Relaxed crystal structures

Ni5Ir3 (Cmmm), relaxed in PBEsol:
{"group": "Cmmm", "cell": {"a": 7.11, "b": 7.304, "c": 3.645}, "sites": [["Ni", "2a", 0, 0, 0], ["Ni", "4e", 0.25, 0.25, 0], ["Ni", "4h", 0.2466, 0, 0.5], ["Ir", "2b", 0.5, 0, 0], ["Ir", "4j", 0, 0.2469, 0.5]]}
